Relaxed surfaces of InS2Zn (P-3m1)

Miller indices refer to the conventional cell with roughly a = 3.8 Å, c = 13.4 Å. A slab's termination, or an adsorbate's site, needn't be the most stable one. Unless it was free, the lattice is the bulk crystal's, which may come from another functional.

A (0001) slab (4 In, 8 S and 4 Zn atoms), relaxed in r2SCAN+rVV10:
16
Lattice="3.8091 0 0 0 6.5976 0 0 0 28.097" pbc="T T F"
In 0 0.109 7.557
S 0 2.154 9.496
S 1.905 5.533 9.466
Zn 0 4.353 10.272
Zn 1.905 1.132 10.385
S 0 4.411 12.609
S 1.905 1.085 12.675
In 1.905 3.305 14.023
In 0 6.591 14.074
S 0 2.214 15.422
S 1.905 5.486 15.488
Zn 0 2.167 17.712
Zn 1.905 5.544 17.825
S 1.905 1.144 18.601
S 0 4.363 18.631
In 1.905 3.19 20.54

A (01-13) slab (16 In, 32 S and 16 Zn atoms), relaxed in r2SCAN+rVV10:
64
Lattice="7.6182 0 0 -1.9046 16.9468 0 0 0 25.0515" pbc="T T F"
In 0.083 5.502 7.51
S 1.878 2.926 7.633
S 5.739 2.931 7.625
Zn -0.005 1.709 7.924
Zn 3.814 1.764 7.894
S 1.909 13.103 8.308
S 5.706 13.089 8.326
S 1.901 16.54 8.56
S 5.716 16.499 8.563
In -0.001 14.634 8.874
In 3.807 14.649 8.873
In 1.896 8.05 9.061
In 5.7 8.006 9.115
S 0.002 10.039 9.463
S 3.802 9.999 9.466
Zn 1.971 3.686 9.895
Zn 5.654 3.691 9.88
Zn 1.895 11.426 9.928
Zn 5.718 11.415 9.938
S 3.811 5.03 10.125
S 0.003 4.903 10.197
S 1.909 1.733 11.209
S 5.71 1.731 11.207
In 1.902 16.904 11.214
In 5.716 16.899 11.221
S 0.001 15.11 11.337
S 3.808 15.11 11.342
S 1.897 11.942 12.209
S 5.719 11.928 12.223
Zn 3.812 5.679 12.319
Zn 0 5.722 12.382
In 0.014 9.444 12.509
In 3.795 9.429 12.542
Zn -0.002 13.194 12.732
Zn 3.809 13.151 12.669
S 1.913 6.931 12.842
S 5.708 6.945 12.829
S 0.001 3.763 13.709
S 3.808 3.764 13.714
S 0.004 0.195 13.844
S 3.805 0.193 13.842
In 1.907 1.969 13.838
In 5.711 1.974 13.83
S -0.002 13.844 14.927
S 3.806 13.971 14.855
Zn 1.914 7.447 15.123
Zn 5.709 7.458 15.114
Zn 1.838 15.187 15.156
Zn 5.773 15.182 15.171
S 3.807 8.834 15.589
S 0.007 8.874 15.586
In 5.728 10.867 15.937
In 1.913 10.823 15.99
In 0.002 4.224 16.179
In 3.81 4.239 16.178
S 1.908 2.333 16.492
S 5.712 2.374 16.489
S 1.9 5.77 16.744
S 5.722 5.784 16.725
Zn 5.719 0.217 17.128
Zn 1.899 0.162 17.157
S 1.931 15.947 17.418
S 5.688 15.942 17.427
In 3.726 13.371 17.541

A (01-12) slab (8 In, 16 S and 8 Zn atoms), relaxed in r2SCAN+rVV10 with the first 16 atoms held:
32
Lattice="3.8091 0 0 0 15.2572 0 0 0 24.4966" pbc="T T F"
Zn 0 5.255 10.144
S 0 14.94 10.378
S 1.905 11.622 10.749
In 1.905 1.426 10.761
S 1.905 6.488 10.773
In 0 9.055 10.761
S 0 3.17 11.144
Zn 0 12.855 11.378
Zn 1.905 6.682 13.119
S 1.905 1.109 13.352
In 0 2.853 13.735
S 0 7.915 13.747
In 1.905 10.482 13.735
S 0 13.049 13.724
S 1.905 4.597 14.119
Zn 1.905 14.281 14.352
In 1.905 8.229 7.106
S 1.905 13.467 7.106
Zn 1.905 3.813 7.797
S 0 5.021 7.808
S 0 10.152 7.894
In 0 14.933 7.875
S 1.905 1.562 8.019
Zn 1.905 11.523 8.421
Zn 0 8.013 16.076
S 0 2.717 16.478
In 1.905 4.603 16.621
S 1.905 9.384 16.603
Zn 0 0.466 16.699
S 1.905 14.516 16.689
S 0 6.069 17.39
In 0 11.308 17.39

A (11-22) slab (12 In, 24 S and 12 Zn atoms), relaxed in r2SCAN+rVV10 with the first 20 atoms held:
48
Lattice="6.5976 0 0 0 14.2746 0 0 0 25.9505" pbc="T T F"
S 2.199 7.848 10.841
Zn 4.398 8.658 11.065
Zn 5.498 2.059 11.214
S 1.1 2.869 11.439
S 4.398 10.886 11.682
In 3.299 5.104 12.058
In 0 12.242 12.058
S 2.199 13.598 12.433
S 5.498 7.34 12.676
Zn 1.1 8.149 12.901
Zn 2.199 1.551 13.05
S 4.398 2.361 13.274
S 1.1 10.378 13.518
In 0 4.596 13.893
In 3.299 11.733 13.893
S 5.498 13.089 14.268
S 2.199 6.832 14.512
Zn 4.398 7.641 14.736
Zn 5.498 1.043 14.885
S 1.1 1.852 15.11
S 2.337 9.065 7.23
S 4.569 12.192 7.772
Zn 4.267 9.96 7.966
In 3.139 6.689 8.126
S 2.094 0.289 8.463
In 0.031 13.213 8.662
S 5.523 8.383 9.015
Zn 1.137 9.11 9.184
S 4.367 3.312 9.641
Zn 2.427 2.133 9.751
In 6.361 5.333 9.79
S 1.17 11.349 9.892
In 3.304 12.779 10.092
S 5.431 14.114 10.672
S 4.465 9.862 15.278
In 6.593 11.196 15.859
S 2.129 12.626 16.059
In 3.536 4.368 16.161
Zn 0.872 7.568 16.2
S 5.529 6.388 16.309
Zn 2.162 0.591 16.767
S 4.373 1.317 16.936
In 3.268 10.762 17.289
S 1.205 9.411 17.488
In 0.16 3.011 17.824
Zn 5.629 14.015 17.984
S 5.328 11.783 18.178
S 0.962 0.636 18.721

A (21-30) slab (18 In, 36 S and 18 Zn atoms), relaxed in r2SCAN+rVV10:
72
Lattice="10.078 0 0 0 13.757 0 0 0 25.977" pbc="T T F"
S 2.464 9.378 7.149
S 4.449 12.789 7.345
Zn 4.158 10.597 7.948
In 6.742 7.295 7.958
S 8.536 1.396 8.086
In 6.419 0.178 8.371
S 0.756 12.389 8.545
In 3.196 7.279 8.622
S 8.889 8.863 8.613
Zn 0.92 10.071 8.729
Zn 8.664 3.491 8.943
S 0.455 4.768 8.921
In 2.848 13.547 9.261
S 5.264 9.358 9.545
S 4.852 1.527 9.76
S 7.101 4.691 10.1
Zn 7.482 9.982 10.064
S 7.269 12.33 10.099
In 9.448 13.717 10.219
Zn 5.11 3.704 10.308
In 9.705 6.902 10.441
S 1.441 1.406 10.742
Zn 1.317 3.757 10.808
S 1.66 9.215 10.818
Zn 3.782 10.019 11.265
S 3.682 12.351 11.324
S 3.416 4.606 11.442
In 5.757 0.005 11.874
S 7.921 1.349 11.992
Zn 7.821 3.664 12.168
S 8.09 9.462 12.218
In 5.643 6.857 12.526
Zn 0.257 10.073 12.478
S 0.09 12.395 12.47
S 9.98 4.31 12.611
In 2.16 0 12.989
In 2.16 6.878 12.989
S 4.418 9.447 13.366
S 4.229 1.362 13.507
Zn 4.062 3.684 13.499
In 8.754 6.9 13.451
S 6.307 4.295 13.759
Zn 6.576 10.093 13.809
S 6.476 12.408 13.985
In 8.64 13.752 14.103
S 0.903 9.151 14.535
S 0.637 1.406 14.653
Zn 0.538 3.738 14.712
S 2.66 4.542 15.159
Zn 3.002 10 15.169
S 2.878 12.351 15.235
In 4.692 6.855 15.536
Zn 9.287 10.053 15.669
In 4.949 0.04 15.758
S 7.128 1.427 15.878
Zn 6.915 3.775 15.913
S 7.296 9.066 15.877
S 9.545 12.23 16.217
S 9.133 4.399 16.432
In 1.471 0.21 16.716
Zn 5.733 10.266 17.034
S 3.864 8.989 17.056
Zn 3.399 3.686 17.248
S 3.563 1.368 17.432
S 5.508 4.894 17.364
In 1.123 6.478 17.355
In 7.979 13.579 17.606
S 5.861 12.361 17.891
Zn 0.161 3.16 18.03
In 7.655 6.462 18.019
S 9.948 0.968 18.632
S 1.855 4.379 18.828

A (21-30) slab (28 In, 56 S and 28 Zn atoms), relaxed in r2SCAN+rVV10:
112
Lattice="10.078 0 0 0 13.757 0 0 0 32.2112" pbc="T T F"
S 2.396 9.364 7.185
S 4.431 12.746 7.326
In 6.762 7.511 7.759
Zn 4.095 10.58 7.969
S 8.537 1.338 8.062
In 6.412 0.14 8.327
S 8.82 8.949 8.598
S 0.731 12.383 8.571
In 3.113 7.274 8.656
Zn 0.868 10.072 8.778
Zn 8.697 3.418 8.927
S 0.49 4.669 8.888
In 2.84 13.505 9.261
S 5.195 9.363 9.594
S 4.838 1.506 9.691
S 7.126 4.622 10.092
Zn 7.43 9.995 10.111
S 7.249 12.333 10.095
Zn 5.111 3.662 10.287
In 9.43 13.715 10.268
In 9.605 6.759 10.444
S 1.454 1.397 10.731
Zn 1.359 3.754 10.821
S 1.582 9.251 10.9
S 3.689 12.342 11.34
S 3.464 4.654 11.422
Zn 3.713 10.016 11.365
In 5.786 0.03 11.822
In 5.793 6.994 11.765
S 7.933 1.388 12.033
Zn 7.868 3.702 12.216
S 7.973 9.298 12.236
S 0.023 12.391 12.478
S 10.046 4.332 12.626
Zn 0.085 10.073 12.555
In 1.948 6.985 12.811
In 2.136 0.044 12.944
S 4.285 1.454 13.396
S 4.395 9.172 13.407
Zn 4.224 3.789 13.47
S 6.421 4.573 13.816
In 8.765 6.804 13.934
Zn 6.533 10.068 13.867
S 6.475 12.387 13.867
In 8.652 13.747 14.204
S 0.766 9.263 14.64
S 0.719 1.364 14.657
Zn 0.683 3.675 14.718
Zn 2.92 10.049 15.043
S 2.921 12.366 15.008
S 2.811 4.553 15.134
In 5.029 0.085 15.511
In 5.083 6.934 15.592
S 7.221 1.429 15.882
Zn 7.175 3.751 15.898
S 7.235 9.169 15.9
S 9.321 4.588 16.311
Zn 9.381 10.006 16.313
S 9.336 12.328 16.329
In 1.396 6.823 16.619
In 1.449 13.672 16.7
S 3.667 9.204 17.077
S 3.558 1.391 17.203
Zn 3.558 3.708 17.168
Zn 5.796 10.082 17.493
S 5.713 4.494 17.571
S 5.76 12.393 17.554
In 7.904 0.01 18.007
S 0.004 1.37 18.344
Zn 10.024 3.689 18.344
In 7.791 6.953 18.277
S 0.057 9.184 18.396
Zn 2.255 9.968 18.741
S 2.084 4.585 18.804
S 2.194 12.303 18.815
In 4.342 13.713 19.267
In 4.531 6.772 19.4
S 6.511 9.425 19.585
S 6.455 1.366 19.733
Zn 6.393 3.684 19.657
S 8.584 4.459 19.975
Zn 8.688 10.055 19.995
S 8.624 12.369 20.178
In 0.686 6.763 20.446
In 0.693 13.727 20.389
Zn 2.766 3.741 20.846
S 3.015 9.103 20.789
S 2.79 1.415 20.871
S 4.897 4.506 21.311
Zn 5.12 10.003 21.391
S 5.025 12.36 21.48
In 6.951 6.998 21.768
In 7.126 0.042 21.943
Zn 1.368 10.095 21.924
S 9.307 1.424 22.117
Zn 9.127 3.762 22.1
S 9.43 9.135 22.119
S 1.641 12.251 22.52
S 1.283 4.394 22.617
In 3.639 0.252 22.95
S 5.989 9.088 23.323
Zn 7.859 10.339 23.284
Zn 5.611 3.685 23.433
S 5.748 1.374 23.64
S 7.736 4.808 23.613
In 3.365 6.483 23.556
In 0.066 13.617 23.884
S 8.02 12.419 24.15
Zn 2.384 3.177 24.242
In 9.794 6.246 24.452
S 2.048 1.011 24.885
S 4.083 4.393 25.027

A (10-10) slab (8 In, 16 S and 8 Zn atoms), relaxed in r2SCAN+rVV10 with the first 16 atoms held:
32
Lattice="3.8091 0 0 0 13.757 0 0 0 28.6348" pbc="T T F"
S 1.905 4.559 11.568
Zn 1.905 10.038 11.568
S 1.905 12.35 11.568
In 0 0 12.668
In 0 6.878 12.668
S 1.905 1.407 13.768
Zn 1.905 3.719 13.768
S 1.905 9.198 13.768
S 0 4.559 14.867
Zn 0 10.038 14.867
S 0 12.35 14.867
In 1.905 0 15.967
In 1.905 6.878 15.967
S 0 1.407 17.066
Zn 0 3.719 17.066
S 0 9.198 17.066
S 1.905 9.392 7.266
S 0 12.619 7.964
Zn 0 10.271 8.161
In 1.905 7.414 8.897
In 1.905 13.474 9.307
S 0 1.346 10.33
S 0 9.271 10.491
Zn 0 3.457 11.01
Zn 1.905 10.3 17.625
S 1.905 4.486 18.144
S 1.905 12.411 18.305
In 0 0.283 19.328
In 0 6.343 19.738
Zn 1.905 3.486 20.474
S 1.905 1.138 20.671
S 0 4.365 21.368

A (01-11) slab (16 In, 32 S and 16 Zn atoms), relaxed in r2SCAN+rVV10 with the first 22 atoms held:
64
Lattice="3.8091 0 0 0 28.294 0 0 0 27.1714" pbc="T T F"
Zn 1.905 11.043 11.78
Zn 0 25.19 11.78
In 1.905 0.769 11.982
In 0 14.916 11.982
Zn 0 4.642 12.184
Zn 1.905 18.789 12.184
S 0 2.394 12.723
S 1.905 16.541 12.723
S 1.905 5.715 13.057
S 0 19.862 13.057
In 0 8.227 13.586
In 1.905 22.374 13.586
S 1.905 10.739 14.114
S 0 24.886 14.114
S 0 14.061 14.448
S 1.905 28.208 14.448
Zn 0 11.813 14.988
Zn 1.905 25.96 14.988
In 0 1.538 15.19
In 1.905 15.685 15.19
Zn 1.905 5.411 15.392
Zn 0 19.558 15.392
In 0 7.366 6.9
S 1.905 9.199 7.747
S 0 12.627 7.66
S 1.905 26.825 7.747
S 0 23.494 7.786
Zn 1.905 24.556 8.436
Zn 0 10.487 8.485
In 1.905 13.832 8.825
In 0 27.983 8.84
S 1.905 1.545 9.402
S 0 15.606 9.352
Zn 1.905 3.765 9.581
Zn 0 17.855 9.578
S 0 4.991 9.799
S 1.905 19.002 9.846
In 0 21.999 9.925
In 1.905 7.75 10.484
S 0 10.122 10.781
S 1.905 24.193 10.962
S 1.905 13.286 11.285
S 0 27.449 11.308
S 1.905 3.152 15.863
S 0 17.316 15.886
S 0 6.409 16.21
S 1.905 20.479 16.391
In 0 22.852 16.688
In 1.905 8.603 17.246
S 0 11.6 17.325
S 1.905 25.611 17.373
Zn 1.905 12.746 17.593
Zn 0 26.836 17.591
S 0 0.763 17.769
S 1.905 14.996 17.819
In 1.905 2.618 18.332
In 0 16.769 18.347
Zn 0 6.046 18.735
Zn 1.905 20.114 18.687
S 0 3.777 19.424
S 1.905 7.108 19.385
S 0 21.403 19.424
S 1.905 17.975 19.511
In 1.905 23.236 20.271
